Relaxed surfaces of Ca4NiAu7 (Pm)

Miller indices refer to the conventional cell with roughly a = 8.0 Å, b = 4.6 Å, c = 7.0 Å, beta = 90.3°. A slab's termination, or an adsorbate's site, needn't be the most stable one. Unless it was free, the lattice is the bulk crystal's, which may come from another functional.

A (110) slab (28 Au, 16 Ca and 4 Ni atoms), relaxed in RPBE with the first 24 atoms held:
48
Lattice="9.4317 0 0 -0.2713 14.6358 0 0 0 23.1141" pbc="T T F"
Ca 0.912 1.732 9.987
Ca 5.628 5.456 10.026
Ca 0.776 9.049 9.987
Ca 5.493 12.773 10.026
Ca 6.245 1.777 10.336
Ca 1.449 5.425 10.329
Ca 6.109 9.094 10.336
Ca 1.313 12.743 10.329
Au 8.103 6.984 11.442
Au 7.968 14.302 11.442
Au 3.671 3.253 11.563
Au 8.356 3.792 11.551
Au 3.535 10.571 11.563
Au 8.22 11.11 11.551
Au 3.887 0.143 11.653
Au 3.751 7.461 11.653
Au 1.264 0.145 12.836
Au 1.129 7.463 12.836
Au 1.248 3.24 12.86
Au 5.95 4.13 12.861
Ni 5.941 6.863 12.884
Au 1.113 10.558 12.86
Au 5.815 11.448 12.861
Ni 5.805 14.181 12.884
Au 5.894 7.499 7.742
Au 0.869 11.08 7.708
Au 8.07 9.275 7.845
Au 8.13 1.912 7.951
Au 8.108 13.95 8.642
Au 3.368 3.325 8.769
Au 8.348 4.475 8.769
Au 3.366 10.675 8.811
Au 3.558 0.335 8.865
Ni 8.133 6.967 8.921
Au 3.383 7.531 8.892
Ni 8.179 11.479 9.083
Ca 8.064 1.702 13.744
Ca 7.853 8.994 13.718
Ca 3.391 5.432 13.794
Ca 3.258 12.777 13.87
Ca 4.154 1.782 14.102
Ca 8.44 5.393 14.108
Ca 8.477 12.774 14.072
Ca 3.77 9.11 14.165
Au 5.834 7.203 15.41
Au 5.914 14.489 15.403
Au 6.422 3.353 15.642
Au 1.601 10.996 15.652

A (110) slab (28 Au, 16 Ca and 4 Ni atoms), relaxed in RPBE with the first 28 atoms held:
48
Lattice="9.4317 0 0 -0.2713 14.6358 0 0 0 23.1141" pbc="T T F"
Au 5.894 7.499 6.492
Au 0.869 11.08 6.458
Au 8.07 9.275 6.595
Au 8.13 1.912 6.701
Au 8.108 13.95 7.392
Au 3.368 3.325 7.519
Au 8.348 4.475 7.519
Au 3.558 0.335 7.615
Au 3.383 7.531 7.642
Au 3.366 10.675 7.561
Ni 8.133 6.967 7.671
Ni 8.179 11.479 7.833
Ca 0.912 1.732 8.737
Ca 0.776 9.049 8.737
Ca 5.628 5.456 8.776
Ca 5.493 12.773 8.776
Ca 6.245 1.777 9.086
Ca 1.449 5.425 9.079
Ca 6.109 9.094 9.086
Ca 1.313 12.743 9.079
Au 8.103 6.984 10.192
Au 7.968 14.302 10.192
Au 3.671 3.253 10.313
Au 8.356 3.792 10.301
Au 3.535 10.571 10.313
Au 8.22 11.11 10.301
Au 3.887 0.143 10.403
Au 3.751 7.461 10.403
Au 5.951 4.085 11.64
Ni 5.943 6.907 11.584
Ni 5.793 14.125 11.57
Au 1.105 10.5 11.677
Au 1.344 0.277 11.781
Au 1.154 7.424 11.848
Au 1.297 3.265 11.925
Au 5.863 11.313 11.908
Ca 8.038 1.697 12.516
Ca 7.875 8.978 12.524
Ca 3.44 5.428 12.606
Ca 3.266 12.752 12.624
Ca 8.546 12.775 12.825
Ca 4.148 1.762 12.885
Ca 8.455 5.372 12.88
Ca 3.809 9.097 12.954
Au 5.841 7.083 14.142
Au 5.911 14.382 14.098
Au 6.368 3.404 14.417
Au 1.588 11.026 14.441

A (110) slab with CO added as an adsorbate (28 Au, 1 C, 16 Ca, 4 Ni and 1 O atoms), relaxed in RPBE with the first 28 atoms held:
50
Lattice="9.4317 0 0 -0.2713 14.6358 0 0 0 23.1141" pbc="T T F"
Au 6.422 3.353 6.222
Au 1.601 10.996 6.213
Au 5.834 7.203 6.454
Au 5.914 14.489 6.461
Ca 3.77 9.11 7.699
Ca 4.154 1.782 7.762
Ca 8.44 5.393 7.756
Ca 8.477 12.774 7.792
Ca 3.258 12.777 7.994
Ca 8.064 1.702 8.121
Ca 3.391 5.432 8.07
Ca 7.853 8.994 8.146
Au 1.264 0.145 9.028
Au 1.248 3.24 9.004
Au 5.95 4.13 9.003
Ni 5.941 6.863 8.98
Au 1.129 7.463 9.028
Au 1.113 10.558 9.004
Au 5.815 11.448 9.003
Ni 5.805 14.181 8.98
Au 3.887 0.143 10.212
Au 3.751 7.461 10.212
Au 3.671 3.253 10.301
Au 8.356 3.792 10.313
Au 3.535 10.571 10.301
Au 8.22 11.11 10.313
Au 8.103 6.984 10.422
Au 7.968 14.302 10.422
Ca 1.469 12.681 11.404
Ca 6.21 1.798 11.525
Ca 1.456 5.44 11.611
Ca 6.069 9.066 11.735
Ca 1.022 1.715 11.819
Ca 5.614 5.463 11.794
Ca 0.859 9.064 11.765
Ca 5.439 12.765 11.786
Ni 8.245 6.744 12.913
Au 3.716 0.342 13.018
Au 3.482 7.513 13.014
Ni 7.659 11.328 12.976
Au 3.435 3.33 13.108
Au 8.282 4.249 13.105
Au 3.238 10.594 13.073
Au 8.65 13.737 13.138
Au 8.212 1.645 13.798
Au 0.649 11.272 13.915
Au 8.298 9.007 13.996
Au 6.023 7.258 14.166
C 6.515 11.556 14.271
O 5.894 11.711 15.249

A (110) slab with CO added as an adsorbate (28 Au, 1 C, 16 Ca, 4 Ni and 1 O atoms), relaxed in RPBE with the first 28 atoms held:
50
Lattice="9.4317 0 0 -0.2713 14.6358 0 0 0 23.1141" pbc="T T F"
Au 6.422 3.353 6.222
Au 1.601 10.996 6.213
Au 5.834 7.203 6.454
Au 5.914 14.489 6.461
Ca 3.77 9.11 7.699
Ca 4.154 1.782 7.762
Ca 8.44 5.393 7.756
Ca 8.477 12.774 7.792
Ca 3.258 12.777 7.994
Ca 8.064 1.702 8.121
Ca 3.391 5.432 8.07
Ca 7.853 8.994 8.146
Au 1.264 0.145 9.028
Au 1.248 3.24 9.004
Au 5.95 4.13 9.003
Ni 5.941 6.863 8.98
Au 1.129 7.463 9.028
Au 1.113 10.558 9.004
Au 5.815 11.448 9.003
Ni 5.805 14.181 8.98
Au 3.887 0.143 10.212
Au 3.751 7.461 10.212
Au 3.671 3.253 10.301
Au 8.356 3.792 10.313
Au 3.535 10.571 10.301
Au 8.22 11.11 10.313
Au 8.103 6.984 10.422
Au 7.968 14.302 10.422
Ca 6.213 1.778 11.559
Ca 1.498 5.469 11.583
Ca 6.101 9.091 11.627
Ca 1.377 12.707 11.576
Ca 5.583 5.456 11.732
Ca 0.924 9.102 11.826
Ca 5.516 12.767 11.847
Ca 0.889 1.756 11.878
Ni 8.222 11.488 12.771
Au 3.593 0.329 13.008
Au 8.198 4.353 13.044
Au 3.617 7.589 13.015
Au 3.37 3.312 13.095
Ni 8.654 6.875 13.067
Au 3.433 10.675 13.077
Au 8.206 13.933 13.209
Au 8.154 9.284 13.937
Au 8.064 1.83 13.967
Au 6.214 7.254 14.029
Au 0.92 11.13 14.151
C 0.353 6.664 14.386
O 0.989 6.506 15.35

A (110) slab (28 Au, 16 Ca and 4 Ni atoms), relaxed in RPBE with the first 28 atoms held:
48
Lattice="9.4317 0 0 -0.2713 14.6358 0 0 0 23.1141" pbc="T T F"
Au 6.422 3.353 6.222
Au 1.601 10.996 6.213
Au 5.834 7.203 6.454
Au 5.914 14.489 6.461
Ca 3.77 9.11 7.699
Ca 4.154 1.782 7.762
Ca 8.44 5.393 7.756
Ca 8.477 12.774 7.792
Ca 3.258 12.777 7.994
Ca 8.064 1.702 8.121
Ca 3.391 5.432 8.07
Ca 7.853 8.994 8.146
Au 1.264 0.145 9.028
Au 1.248 3.24 9.004
Au 5.95 4.13 9.003
Ni 5.941 6.863 8.98
Au 1.129 7.463 9.028
Au 1.113 10.558 9.004
Au 5.815 11.448 9.003
Ni 5.805 14.181 8.98
Au 3.887 0.143 10.212
Au 3.751 7.461 10.212
Au 3.671 3.253 10.301
Au 8.356 3.792 10.313
Au 3.535 10.571 10.301
Au 8.22 11.11 10.313
Au 8.103 6.984 10.422
Au 7.968 14.302 10.422
Ca 6.213 1.771 11.543
Ca 1.474 5.46 11.593
Ca 1.368 12.675 11.605
Ca 6.096 9.089 11.674
Ca 0.971 1.751 11.828
Ca 5.62 5.485 11.81
Ca 0.835 9.078 11.828
Ca 5.515 12.754 11.855
Ni 8.213 11.398 12.793
Ni 8.182 6.925 12.93
Au 3.636 0.329 13.015
Au 3.446 7.539 13.002
Au 3.429 3.325 13.102
Au 8.35 4.43 13.086
Au 3.405 10.654 13.073
Au 8.195 13.878 13.202
Au 8.187 1.848 13.854
Au 8.14 9.2 14.047
Au 5.961 7.399 14.176
Au 0.902 11.032 14.189
